Relaxed point defects in Y2SiCu (R3m)

Each is one defect in a periodic cell, named by the atoms that it adds and removes. Nearby atoms may have rearranged, and its site needn't be the most stable one. Unless it was free, the lattice is the bulk crystal's, which may come from another functional.

One Y vacancy (Cu12Si12Y23, net moment 2.6 μB), relaxed in r2SCAN+rVV10:
47
Lattice="-7.9426 2.2928 -6.9786 -1.9856 -8.0249 -6.9786 7.9426 4.5856 27.9143" pbc="T T T"
Y -3.976 -4.578 -6.942
Y -7.865 -4.541 -6.915
Y -5.953 -1.154 -6.942
Si -1.984 -5.718 -5.055
Si -5.944 1.14 -5.055
Si -3.975 -2.295 -5.016
Cu -5.958 -3.44 -4.918
Y -3.968 -4.574 -3.07
Y -5.945 -1.15 -3.07
Y -1.99 -3.417 0.047
Y -3.954 -0.015 0.047
Y -0.004 -0.002 0.114
Si -0.002 -4.582 1.984
Cu -3.985 -2.301 2.021
Cu 0.002 -2.28 2.039
Si -1.998 -1.154 1.952
Cu -1.974 1.142 2.039
Si -3.969 2.289 1.984
Y -2.007 -3.462 3.901
Y -4.002 -0.007 3.901
Y 0 -2.365 7.024
Y -2.048 1.183 7.024
Si 0.002 0.001 8.82
Si 1.976 -3.439 8.931
Si -1.99 3.43 8.931
Cu -1.978 -1.142 8.958
Cu 1.979 -1.143 8.978
Cu 0 2.286 8.978
Y -0.013 -2.273 10.904
Y -1.975 1.125 10.904
Y 1.97 1.137 10.91
Y 1.991 -1.15 13.999
Y 0 2.299 13.999
Y 3.962 2.288 13.988
Si 3.978 -2.298 15.913
Si 1.987 1.147 15.946
Si -0.001 4.594 15.913
Cu -0.008 -0.005 15.992
Cu 3.969 -0.001 16.013
Cu 1.983 3.437 16.013
Y 2.004 -1.165 17.866
Y -0.006 2.318 17.866
Y 3.98 2.298 17.901
Y 5.931 3.424 20.972
Cu 5.957 1.155 22.964
Cu 3.978 4.581 22.964
Y 5.974 3.449 24.881

One Cu vacancy (Cu11Si12Y24, net moment 0.4 μB), relaxed in r2SCAN+rVV10:
47
Lattice="-7.9426 2.2928 -6.9786 -1.9856 -8.0249 -6.9786 7.9426 4.5856 27.9143" pbc="T T T"
Y -3.967 -4.59 -6.937
Y -5.958 -1.141 -6.937
Si -1.989 -5.732 -5.018
Si -3.969 -2.292 -5.017
Si -5.959 1.144 -5.018
Cu -5.952 -3.436 -4.943
Y -3.961 -4.586 -3.046
Y -5.952 -1.137 -3.046
Y -1.993 -3.442 0.036
Y -3.977 -0.005 0.036
Y 0.022 0.012 0.079
Si 0 -4.59 1.964
Cu -3.979 -2.297 2.04
Cu -0.004 -2.295 2.033
Si -1.995 -1.152 1.965
Cu -1.989 1.144 2.033
Si -3.975 2.295 1.964
Y -1.993 -3.444 3.945
Y -3.979 -0.004 3.945
Y 0.039 0.023 3.899
Y -0.006 -2.285 7.016
Y -1.982 1.137 7.016
Y 1.981 1.144 7.014
Si 1.983 -3.433 8.942
Si 0.004 0.002 8.946
Si -1.982 3.434 8.942
Cu -1.984 -1.145 9.019
Cu 1.987 -1.145 9.015
Cu 0.002 2.293 9.015
Y -0.004 -2.284 10.926
Y -1.98 1.139 10.926
Y 1.975 1.14 10.924
Y 1.972 -1.14 14.035
Y -0.001 2.278 14.035
Y 3.972 2.293 14.002
Si 3.975 -2.293 15.927
Si 1.99 1.149 15.917
Si 0.002 4.589 15.927
Cu 3.974 -0.003 15.991
Cu 1.984 3.443 15.991
Y 1.946 -1.121 17.853
Y 0.002 2.246 17.853
Y 3.963 2.288 17.889
Y 5.968 3.445 20.975
Cu 5.958 1.151 22.971
Cu 3.976 4.584 22.971
Y 5.971 3.447 24.885

One Si vacancy (Cu12Si11Y24, net moment 1.3 μB), relaxed in r2SCAN+rVV10:
47
Lattice="-7.9426 2.2928 -6.9786 -1.9856 -8.0249 -6.9786 7.9426 4.5856 27.9143" pbc="T T T"
Y -3.977 -4.575 -6.939
Y -5.95 -1.156 -6.939
Si -1.999 -5.72 -5.023
Si -3.945 -2.278 -5.024
Si -5.953 1.129 -5.023
Cu -5.933 -3.425 -4.948
Y -3.978 -4.568 -3.052
Y -5.945 -1.161 -3.052
Y -1.99 -3.459 0.035
Y -3.991 0.006 0.035
Y -0.002 -0.001 0.044
Si -0.006 -4.629 1.953
Cu -3.973 -2.294 2.04
Cu -0.009 -2.322 2.045
Si -1.988 -1.148 1.96
Cu -2.015 1.154 2.045
Si -4.012 2.31 1.953
Y -1.99 -3.476 3.931
Y -4.006 0.014 3.931
Y -0.011 -0.006 3.928
Y -3.936 -2.272 7.006
Y 0.008 -2.298 7.01
Y 1.982 1.144 7.015
Y -1.986 1.156 7.01
Si 1.962 -3.432 8.933
Si -1.991 3.415 8.933
Cu -1.879 -1.085 9.016
Cu 1.907 -1.109 9.013
Cu -0.007 2.206 9.013
Y 0.008 -2.298 10.92
Y 1.982 1.144 10.911
Y -1.986 1.156 10.92
Y 1.989 -1.15 13.996
Y -0.001 2.297 13.996
Y 3.958 2.285 13.992
Si 4.021 -2.273 15.912
Si 1.962 1.133 15.906
Si 0.042 4.618 15.912
Cu -0.025 -0.015 16.006
Cu 3.953 0.01 15.989
Cu 1.986 3.419 15.989
Y 1.992 -1.145 17.885
Y 0.004 2.298 17.885
Y 3.96 2.286 17.883
Cu 5.988 1.174 22.972
Cu 4.01 4.598 22.972
Y 5.998 3.463 24.869
